Relaxed structures: Pnma PdSi(011) on Cccm SrGa2Te4(010)

2 cells of PdSi(011) on 1 of SrGa2Te4(010), with [01-1] along [100]; the film is strained by +4.6% and −4.4% in the plane and −0.4% along its normal. The learned potential PET-MAD placed the film on the substrate, for up to three pairs of terminations. DFT then relaxed up to 6 Å on each side of the interface, with the rest of the substrate held and the rest of the film rigid, and the same atoms of each slab alone.

The interface (16 Ga, 32 Pd, 32 Si, 8 Sr and 32 Te atoms), relaxed in r2SCAN+rVV10:
120
Lattice="6.7235 0 0 0 11.715 0 0 0 48" pbc="T T F"
Sr 0.004 8.78 6.749
Te 1.479 5.846 6.884
Te 5.245 11.707 6.884
Ga 3.486 0.093 8.855
Te 1.787 2.076 8.875
Te 4.939 3.77 8.866
Ga 3.24 5.758 8.854
Ga 0.092 0.115 9.046
Ga 6.631 5.733 9.046
Te 4.923 7.804 9.084
Te 1.805 9.762 9.083
Te 5.052 0.011 10.991
Te 1.675 5.843 10.988
Sr 3.362 2.929 11.872
Sr 3.362 8.786 11.872
Te 1.757 0 12.763
Te 4.967 5.857 12.763
Ga 6.716 0 14.704
Ga 0.008 5.857 14.704
Te 5.043 2.04 14.792
Te 1.681 3.817 14.792
Te 1.681 7.897 14.792
Te 5.043 9.675 14.792
Ga 3.37 0 14.881
Ga 3.354 5.857 14.881
Te 1.605 0 16.821
Te 5.118 5.857 16.821
Sr 0 2.929 17.712
Sr 0 8.786 17.712
Te 5.118 0 18.603
Te 1.605 5.857 18.603
Ga 3.354 0 20.544
Ga 3.37 5.857 20.544
Te 1.681 2.04 20.632
Te 5.043 3.817 20.632
Te 5.043 7.897 20.632
Te 1.681 9.675 20.632
Ga 0.008 0 20.721
Ga 6.716 5.857 20.721
Te 4.967 0 22.661
Te 1.757 5.857 22.661
Sr 3.362 2.929 23.552
Sr 3.362 8.786 23.552
Te 4.983 5.867 24.403
Te 1.751 11.705 24.422
Ga 6.581 11.564 26.215
Ga 0.1 5.986 26.26
Te 5.036 1.98 26.393
Te 1.7 3.88 26.368
Ga 3.315 5.956 26.47
Te 1.71 7.987 26.537
Te 4.972 9.572 26.533
Ga 3.404 11.644 26.508
Te 5.143 5.728 28.348
Te 1.521 11.681 28.338
Sr 0.086 2.892 29.117
Si 5.05 0.577 30.75
Si 1.616 5.508 30.76
Si 5.07 6.381 30.9
Si 1.664 11.442 30.94
Pd 3.022 1.587 31.708
Pd 3.01 7.377 31.66
Pd 6.366 10.405 31.728
Pd 6.359 4.544 31.832
Pd 3.648 4.606 31.923
Pd 3.657 10.471 31.909
Pd 0.311 1.496 32.04
Pd 0.292 7.364 31.954
Si 5.012 2.65 32.519
Si 4.997 8.522 32.51
Si 1.672 9.279 32.5
Si 1.673 3.464 32.564
Si 3.649 0.504 33.725
Si 3.62 6.351 33.735
Si 0.298 5.622 33.81
Si 0.263 11.44 33.787
Pd 1.661 1.633 34.533
Pd 5.003 4.475 34.52
Pd 1.644 7.502 34.518
Pd 4.985 10.336 34.519
Pd 5.573 7.45 34.746
Pd 2.22 10.38 34.74
Pd 5.591 1.577 34.781
Pd 2.23 4.534 34.832
Si 3.604 2.658 35.63
Si 0.226 3.447 35.631
Si 3.593 8.52 35.629
Si 0.229 9.311 35.619
Si 2.101 0.555 36.652
Si 5.458 5.556 36.655
Si 2.101 6.413 36.652
Si 5.458 11.414 36.655
Pd 0.092 1.581 37.462
Pd 3.45 4.527 37.467
Pd 0.092 7.438 37.462
Pd 3.45 10.385 37.467
Pd 4.058 1.552 37.762
Pd 0.695 4.55 37.758
Pd 4.058 7.41 37.762
Pd 0.695 10.408 37.758
Si 2.036 2.638 38.533
Si 5.396 3.47 38.535
Si 2.036 8.496 38.533
Si 5.396 9.328 38.535
Si 0.648 0.522 39.692
Si 4.013 5.589 39.698
Si 0.648 6.38 39.692
Si 4.013 11.446 39.698
Pd 5.365 1.685 40.279
Pd 2.003 4.428 40.275
Pd 5.365 7.542 40.279
Pd 2.003 10.285 40.275
Pd 2.662 1.603 40.584
Pd 6.025 4.505 40.587
Pd 2.662 7.461 40.584
Pd 6.025 10.362 40.587
Si 0.624 2.59 41.333
Si 3.983 3.519 41.333
Si 0.624 8.447 41.333
Si 3.983 9.377 41.333

The slab of Cccm SrGa2Te4(010) alone (16 Ga, 8 Sr and 32 Te atoms), relaxed in r2SCAN+rVV10:
56
Lattice="6.7235 0 0 0 11.715 0 0 0 35.84" pbc="T T F"
Sr 0.004 8.78 6.958
Te 1.479 5.846 7.093
Te 5.245 11.707 7.093
Ga 3.486 0.093 9.064
Te 1.787 2.076 9.084
Te 4.939 3.77 9.075
Ga 3.24 5.758 9.063
Ga 0.092 0.115 9.255
Ga 6.631 5.733 9.255
Te 4.923 7.804 9.293
Te 1.805 9.762 9.292
Te 5.052 0.011 11.2
Te 1.675 5.843 11.197
Sr 3.362 2.929 12.081
Sr 3.362 8.786 12.081
Te 1.757 0 12.972
Te 4.967 5.857 12.972
Ga 6.716 0 14.913
Ga 0.008 5.857 14.913
Te 5.043 2.04 15.001
Te 1.681 3.817 15.001
Te 1.681 7.897 15.001
Te 5.043 9.675 15.001
Ga 3.37 0 15.09
Ga 3.354 5.857 15.09
Te 1.605 0 17.03
Te 5.118 5.857 17.03
Sr 0 2.929 17.921
Sr 0 8.786 17.921
Te 5.118 0 18.812
Te 1.605 5.857 18.812
Ga 3.354 0 20.753
Te 1.681 2.04 20.841
Te 5.043 3.817 20.841
Ga 3.37 5.857 20.753
Te 5.043 7.897 20.841
Te 1.681 9.675 20.841
Ga 0.008 0 20.93
Ga 6.716 5.857 20.93
Te 4.967 0 22.87
Te 1.757 5.857 22.87
Sr 3.362 2.929 23.761
Sr 3.362 8.786 23.761
Te 5.042 5.875 24.665
Te 1.683 11.697 24.665
Te 4.945 1.949 26.562
Te 1.782 3.908 26.566
Ga 0.085 5.971 26.604
Ga 6.642 11.601 26.605
Ga 3.477 5.941 26.8
Te 1.782 7.927 26.783
Te 4.943 9.647 26.785
Ga 3.248 11.632 26.8
Te 1.487 -0.001 28.764
Te 5.241 5.863 28.763
Sr 6.722 2.929 28.945

The strained slab of Pnma PdSi(011) alone (32 Pd and 32 Si atoms), relaxed in r2SCAN+rVV10:
64
Lattice="6.7235 0 0 0 11.715 0 0 0 24" pbc="T T F"
Si 5.057 0.563 6.723
Si 1.695 5.535 6.723
Si 5.057 6.42 6.723
Si 1.695 11.393 6.723
Pd 3.025 1.56 7.567
Pd 6.387 4.538 7.567
Pd 3.026 7.418 7.567
Pd 6.387 10.395 7.567
Pd 0.324 1.502 7.819
Pd 3.685 4.596 7.819
Pd 0.324 7.359 7.819
Pd 3.685 10.453 7.819
Si 5.041 2.649 8.391
Si 1.679 3.449 8.391
Si 5.041 8.507 8.391
Si 1.679 9.306 8.391
Si 3.665 0.501 9.596
Si 0.303 5.596 9.597
Si 3.665 6.358 9.596
Si 0.303 11.454 9.597
Pd 1.667 1.617 10.367
Pd 5.028 4.48 10.368
Pd 1.667 7.475 10.367
Pd 5.028 10.338 10.368
Pd 5.603 1.58 10.637
Pd 2.241 4.517 10.638
Pd 5.603 7.437 10.637
Pd 2.241 10.374 10.638
Si 3.612 2.653 11.477
Si 0.25 3.443 11.474
Si 3.612 8.511 11.477
Si 0.25 9.301 11.474
Si 2.121 0.548 12.5
Si 5.478 5.549 12.504
Si 2.121 6.406 12.5
Si 5.478 11.407 12.504
Pd 0.112 1.574 13.31
Pd 3.47 4.52 13.315
Pd 0.112 7.431 13.31
Pd 3.47 10.377 13.315
Pd 4.078 1.545 13.61
Pd 0.715 4.543 13.606
Pd 4.078 7.403 13.61
Pd 0.715 10.401 13.606
Si 2.056 2.631 14.381
Si 5.416 3.463 14.383
Si 2.056 8.488 14.381
Si 5.416 9.321 14.383
Si 0.668 0.515 15.54
Si 4.033 5.582 15.547
Si 0.668 6.372 15.54
Si 4.033 11.439 15.547
Pd 5.385 1.677 16.127
Pd 2.023 4.42 16.123
Pd 5.385 7.535 16.127
Pd 2.023 10.278 16.123
Pd 2.682 1.596 16.433
Pd 6.045 4.498 16.435
Pd 2.682 7.454 16.433
Pd 6.045 10.355 16.435
Si 0.644 2.583 17.181
Si 4.003 3.512 17.182
Si 0.644 8.44 17.181
Si 4.003 9.37 17.182
